Relaxed surfaces of Pt3Ge2 (Pnma)

Miller indices refer to the conventional cell with roughly a = 12.2 Å, b = 7.5 Å, c = 6.9 Å. A slab's termination, or an adsorbate's site, needn't be the most stable one. Unless it was free, the lattice is the bulk crystal's, which may come from another functional.

A (001) slab with S added as an adsorbate (32 Ge, 48 Pt and 1 S atoms), relaxed in RPBE with the first 40 atoms held:
81
Lattice="7.6832 0 0 0 12.4848 0 0 0 30.046" pbc="T T F"
Ge 0.049 3.133 5.905
Ge 3.793 3.133 5.905
Pt 5.762 3.466 7.445
Pt 1.921 2.755 7.586
Pt 4.249 1.177 7.732
Pt 7.276 1.177 7.732
Pt 0.384 5.076 7.718
Pt 3.458 5.076 7.718
Ge 1.921 0.174 7.795
Ge 5.762 6.072 7.78
Ge 1.921 6.449 9.22
Ge 5.762 12.252 9.218
Ge 3.87 3.138 9.383
Ge 7.655 3.138 9.383
Pt 4.314 7.388 9.391
Pt 7.211 7.388 9.391
Pt 0.472 11.333 9.386
Pt 3.369 11.333 9.386
Pt 1.921 8.971 9.466
Pt 5.762 9.745 9.489
Pt 1.921 2.681 11.043
Ge 1.921 0.089 11.126
Pt 4.326 1.12 11.117
Pt 7.199 1.12 11.117
Pt 5.762 3.564 11.088
Pt 0.483 5.122 11.134
Pt 3.359 5.122 11.134
Ge 5.762 6.16 11.136
Ge 0.012 9.357 11.069
Ge 3.83 9.357 11.069
Ge 0.019 3.107 12.867
Ge 3.822 3.107 12.867
Ge 1.921 6.34 12.893
Pt 4.306 7.383 12.88
Pt 7.219 7.383 12.88
Pt 5.762 9.802 12.943
Pt 0.464 11.352 12.868
Pt 3.377 11.352 12.868
Ge 5.762 12.399 12.889
Pt 1.921 8.935 12.97
Pt 1.921 2.668 14.596
Pt 5.762 3.528 14.579
Ge 1.921 0.063 14.676
Pt 4.3 1.109 14.684
Pt 7.225 1.109 14.684
Pt 0.459 5.101 14.651
Pt 3.383 5.101 14.651
Ge 5.762 6.143 14.656
Ge 3.872 9.394 14.689
Ge 7.653 9.394 14.689
Ge 1.921 6.325 16.387
Pt 4.32 7.368 16.409
Pt 7.205 7.368 16.409
Pt 1.921 8.915 16.414
Ge 5.762 12.351 16.418
Ge 3.843 3.123 16.452
Ge 7.682 3.123 16.452
Pt 5.762 9.772 16.524
Pt 0.481 11.349 16.483
Pt 3.361 11.349 16.483
Pt 1.921 2.76 18.046
Pt 4.327 1.134 18.125
Pt 7.198 1.134 18.125
Pt 5.762 3.496 18.063
Pt 0.471 5.092 18.121
Pt 3.371 5.092 18.121
Ge 0.097 9.393 18.196
Ge 3.744 9.393 18.196
Ge 5.762 6.02 18.268
Ge 1.921 0.284 18.352
Ge 1.921 6.344 19.791
Pt 4.221 7.363 19.78
Pt 7.304 7.363 19.78
Pt 5.762 9.639 19.787
Ge 5.762 12.357 19.838
Pt 1.921 8.975 20.098
Pt 0.254 11.288 20.151
Pt 3.588 11.288 20.151
S 1.921 0.241 20.892
Ge 3.994 9.197 21.652
Ge 7.53 9.197 21.652

A (001) slab with S added as an adsorbate (32 Ge, 48 Pt and 1 S atoms), relaxed in RPBE with the first 40 atoms held:
81
Lattice="7.6832 0 0 0 12.4848 0 0 0 30.046" pbc="T T F"
Ge 0.049 3.133 5.905
Ge 3.793 3.133 5.905
Pt 5.762 3.466 7.445
Pt 1.921 2.755 7.586
Pt 4.249 1.177 7.732
Pt 7.276 1.177 7.732
Pt 0.384 5.076 7.718
Pt 3.458 5.076 7.718
Ge 1.921 0.174 7.795
Ge 5.762 6.072 7.78
Ge 1.921 6.449 9.22
Ge 5.762 12.252 9.218
Ge 3.87 3.138 9.383
Ge 7.655 3.138 9.383
Pt 4.314 7.388 9.391
Pt 7.211 7.388 9.391
Pt 0.472 11.333 9.386
Pt 3.369 11.333 9.386
Pt 1.921 8.971 9.466
Pt 5.762 9.745 9.489
Pt 1.921 2.681 11.043
Ge 1.921 0.089 11.126
Pt 4.326 1.12 11.117
Pt 7.199 1.12 11.117
Pt 5.762 3.564 11.088
Pt 0.483 5.122 11.134
Pt 3.359 5.122 11.134
Ge 5.762 6.16 11.136
Ge 0.012 9.357 11.069
Ge 3.83 9.357 11.069
Ge 0.019 3.107 12.867
Ge 3.822 3.107 12.867
Ge 1.921 6.34 12.893
Pt 4.306 7.383 12.88
Pt 7.219 7.383 12.88
Pt 5.762 9.802 12.943
Pt 0.464 11.352 12.868
Pt 3.377 11.352 12.868
Ge 5.762 12.399 12.889
Pt 1.921 8.935 12.97
Pt 1.921 2.679 14.609
Pt 5.762 3.544 14.586
Ge 1.921 0.074 14.669
Pt 4.305 1.125 14.673
Pt 7.22 1.125 14.673
Pt 0.456 5.101 14.654
Pt 3.385 5.101 14.654
Ge 5.762 6.159 14.677
Ge 3.925 9.37 14.685
Ge 7.6 9.37 14.685
Pt 1.921 8.91 16.274
Ge 1.921 6.309 16.397
Ge 5.762 12.392 16.427
Ge 3.87 3.134 16.47
Ge 7.655 3.134 16.47
Pt 4.322 7.373 16.451
Pt 7.203 7.373 16.451
Pt 5.762 9.809 16.524
Pt 0.493 11.368 16.457
Pt 3.348 11.368 16.457
Pt 1.921 2.746 18.034
Pt 5.762 3.519 18.101
Pt 4.31 1.161 18.156
Pt 7.215 1.161 18.156
Pt 0.482 5.095 18.155
Pt 3.36 5.095 18.155
Ge 0.249 9.325 18.209
Ge 3.593 9.325 18.209
Ge 1.921 0.251 18.336
Ge 5.762 6.042 18.332
Pt 5.762 9.835 19.504
Pt 4.199 7.372 19.805
Pt 7.326 7.372 19.805
Ge 5.762 12.38 19.803
Ge 1.921 6.334 19.871
Pt 0.432 11.356 19.871
Pt 3.409 11.356 19.871
Pt 1.921 9.092 20.387
Ge 4.185 9.313 21.461
Ge 7.34 9.313 21.461
S 5.762 9.436 23.144

A (001) slab with S added as an adsorbate (32 Ge, 48 Pt and 1 S atoms), relaxed in RPBE with the first 40 atoms held:
81
Lattice="7.6832 0 0 0 12.4848 0 0 0 30.046" pbc="T T F"
Ge 0.049 3.133 5.905
Ge 3.793 3.133 5.905
Pt 5.762 3.466 7.445
Pt 1.921 2.755 7.586
Pt 4.249 1.177 7.732
Pt 7.276 1.177 7.732
Pt 0.384 5.076 7.718
Pt 3.458 5.076 7.718
Ge 1.921 0.174 7.795
Ge 5.762 6.072 7.78
Ge 1.921 6.449 9.22
Ge 5.762 12.252 9.218
Ge 3.87 3.138 9.383
Ge 7.655 3.138 9.383
Pt 4.314 7.388 9.391
Pt 7.211 7.388 9.391
Pt 0.472 11.333 9.386
Pt 3.369 11.333 9.386
Pt 1.921 8.971 9.466
Pt 5.762 9.745 9.489
Pt 1.921 2.681 11.043
Ge 1.921 0.089 11.126
Pt 4.326 1.12 11.117
Pt 7.199 1.12 11.117
Pt 5.762 3.564 11.088
Pt 0.483 5.122 11.134
Pt 3.359 5.122 11.134
Ge 5.762 6.16 11.136
Ge 0.012 9.357 11.069
Ge 3.83 9.357 11.069
Ge 0.019 3.107 12.867
Ge 3.822 3.107 12.867
Ge 1.921 6.34 12.893
Pt 4.306 7.383 12.88
Pt 7.219 7.383 12.88
Pt 5.762 9.802 12.943
Pt 0.464 11.352 12.868
Pt 3.377 11.352 12.868
Ge 5.762 12.399 12.889
Pt 1.921 8.935 12.97
Pt 1.903 2.689 14.65
Pt 5.78 3.546 14.603
Pt 3.391 5.118 14.646
Ge 1.909 0.081 14.658
Pt 4.29 1.118 14.658
Pt 7.207 1.12 14.676
Pt 0.474 5.115 14.669
Ge 5.774 6.153 14.655
Ge 3.861 9.373 14.685
Ge 7.664 9.374 14.675
Ge 3.863 3.128 16.37
Ge 1.926 6.329 16.431
Pt 7.238 7.376 16.401
Pt 0.446 11.349 16.413
Ge 5.757 12.39 16.438
Ge 7.663 3.132 16.508
Pt 4.331 7.33 16.468
Pt 1.937 8.942 16.453
Pt 5.747 9.783 16.495
Pt 3.352 11.393 16.477
Pt 1.915 2.715 18.094
Pt 5.768 3.539 18.138
Pt 4.234 1.113 18.162
Pt 7.197 1.126 18.201
Pt 0.482 5.122 18.202
Pt 3.447 5.131 18.163
Ge 0.028 9.348 18.166
Ge 3.813 9.351 18.175
Ge 1.865 0.143 18.305
Ge 5.813 6.123 18.315
S 3.823 3.117 19.574
Ge 1.913 6.432 19.801
Ge 5.764 12.294 19.783
Pt 4.205 7.438 19.866
Pt 7.294 7.411 19.888
Pt 0.405 11.31 19.875
Pt 3.449 11.283 19.852
Pt 5.777 9.716 19.99
Pt 1.9 9.029 20.129
Ge 3.883 9.361 21.665
Ge 7.632 9.356 21.691

A (001) slab with S added as an adsorbate (32 Ge, 48 Pt and 1 S atoms), relaxed in RPBE with the first 40 atoms held:
81
Lattice="7.6832 0 0 0 12.4848 0 0 0 30.046" pbc="T T F"
Ge 0.049 3.133 5.905
Ge 3.793 3.133 5.905
Pt 5.762 3.466 7.445
Pt 1.921 2.755 7.586
Pt 4.249 1.177 7.732
Pt 7.276 1.177 7.732
Pt 0.384 5.076 7.718
Pt 3.458 5.076 7.718
Ge 1.921 0.174 7.795
Ge 5.762 6.072 7.78
Ge 1.921 6.449 9.22
Ge 5.762 12.252 9.218
Ge 3.87 3.138 9.383
Ge 7.655 3.138 9.383
Pt 4.314 7.388 9.391
Pt 7.211 7.388 9.391
Pt 0.472 11.333 9.386
Pt 3.369 11.333 9.386
Pt 1.921 8.971 9.466
Pt 5.762 9.745 9.489
Pt 1.921 2.681 11.043
Ge 1.921 0.089 11.126
Pt 4.326 1.12 11.117
Pt 7.199 1.12 11.117
Pt 5.762 3.564 11.088
Pt 0.483 5.122 11.134
Pt 3.359 5.122 11.134
Ge 5.762 6.16 11.136
Ge 0.012 9.357 11.069
Ge 3.83 9.357 11.069
Ge 0.019 3.107 12.867
Ge 3.822 3.107 12.867
Ge 1.921 6.34 12.893
Pt 4.306 7.383 12.88
Pt 7.219 7.383 12.88
Pt 5.762 9.802 12.943
Pt 0.464 11.352 12.868
Pt 3.377 11.352 12.868
Ge 5.762 12.399 12.889
Pt 1.921 8.935 12.97
Pt 1.92 2.683 14.61
Pt 5.763 3.546 14.58
Ge 1.922 0.083 14.66
Pt 4.305 1.129 14.678
Pt 7.222 1.132 14.672
Pt 0.46 5.1 14.66
Pt 3.378 5.103 14.665
Ge 5.76 6.144 14.656
Ge 3.866 9.375 14.675
Ge 7.66 9.376 14.673
Ge 1.917 6.317 16.407
Pt 4.321 7.366 16.416
Pt 7.198 7.358 16.41
Pt 0.488 11.364 16.428
Pt 3.362 11.355 16.428
Ge 5.766 12.398 16.417
Ge 3.853 3.123 16.475
Ge 7.671 3.127 16.481
Pt 1.918 8.913 16.45
Pt 5.766 9.807 16.518
Pt 1.915 2.737 18.063
Pt 5.765 3.51 18.086
Pt 3.364 5.087 18.143
Pt 7.211 1.14 18.177
Pt 4.316 1.152 18.151
Pt 0.47 5.103 18.175
Ge 0.034 9.342 18.154
Ge 3.803 9.342 18.173
Ge 1.928 0.233 18.337
Ge 5.75 6.027 18.333
Ge 1.916 6.397 19.785
Pt 4.209 7.406 19.82
Pt 7.271 7.39 19.824
Pt 0.434 11.313 19.814
Pt 3.446 11.302 19.805
Ge 5.766 12.309 19.76
Pt 5.767 9.727 19.967
Pt 1.915 9.006 20.112
Ge 7.629 9.334 21.61
Ge 3.89 9.348 21.651
S 7.531 9.371 23.682

A (001) slab (32 Ge and 48 Pt atoms), relaxed in RPBE with the first 40 atoms held:
80
Lattice="7.6832 0 0 0 12.4848 0 0 0 30.046" pbc="T T F"
Ge 0.049 3.133 5.905
Ge 3.793 3.133 5.905
Pt 5.762 3.466 7.445
Pt 1.921 2.755 7.586
Pt 4.249 1.177 7.732
Pt 7.276 1.177 7.732
Pt 0.384 5.076 7.718
Pt 3.458 5.076 7.718
Ge 1.921 0.174 7.795
Ge 5.762 6.072 7.78
Ge 1.921 6.449 9.22
Ge 5.762 12.252 9.218
Ge 3.87 3.138 9.383
Ge 7.655 3.138 9.383
Pt 4.314 7.388 9.391
Pt 7.211 7.388 9.391
Pt 0.472 11.333 9.386
Pt 3.369 11.333 9.386
Pt 1.921 8.971 9.466
Pt 5.762 9.745 9.489
Pt 1.921 2.681 11.043
Ge 1.921 0.089 11.126
Pt 4.326 1.12 11.117
Pt 7.199 1.12 11.117
Pt 5.762 3.564 11.088
Pt 0.483 5.122 11.134
Pt 3.359 5.122 11.134
Ge 5.762 6.16 11.136
Ge 0.012 9.357 11.069
Ge 3.83 9.357 11.069
Ge 0.019 3.107 12.867
Ge 3.822 3.107 12.867
Ge 1.921 6.34 12.893
Pt 4.306 7.383 12.88
Pt 7.219 7.383 12.88
Pt 5.762 9.802 12.943
Pt 0.464 11.352 12.868
Pt 3.377 11.352 12.868
Ge 5.762 12.399 12.889
Pt 1.921 8.935 12.97
Pt 1.921 2.679 14.606
Pt 5.762 3.544 14.578
Ge 1.921 0.078 14.663
Pt 4.304 1.128 14.679
Pt 7.221 1.128 14.679
Pt 0.463 5.097 14.659
Pt 3.379 5.097 14.659
Ge 5.762 6.139 14.65
Ge 3.871 9.385 14.679
Ge 7.654 9.385 14.679
Ge 1.921 6.321 16.401
Pt 4.322 7.36 16.403
Pt 7.202 7.36 16.403
Pt 1.921 8.92 16.44
Pt 0.487 11.365 16.441
Pt 3.355 11.365 16.441
Ge 5.762 12.396 16.424
Ge 3.854 3.117 16.478
Ge 7.671 3.117 16.478
Pt 5.762 9.806 16.511
Pt 1.921 2.742 18.065
Pt 5.762 3.512 18.082
Pt 0.472 5.092 18.141
Pt 3.37 5.092 18.141
Pt 4.314 1.147 18.174
Pt 7.21 1.147 18.174
Ge 0.053 9.316 18.16
Ge 3.788 9.316 18.16
Ge 1.921 0.244 18.336
Ge 5.762 6.038 18.324
Ge 1.921 6.385 19.786
Pt 4.209 7.39 19.825
Pt 7.315 7.39 19.825
Pt 0.426 11.282 19.801
Pt 3.415 11.282 19.801
Ge 5.762 12.295 19.751
Pt 5.762 9.731 19.869
Pt 1.921 9.015 20.185
Ge 3.953 9.311 21.634
Ge 7.571 9.311 21.634
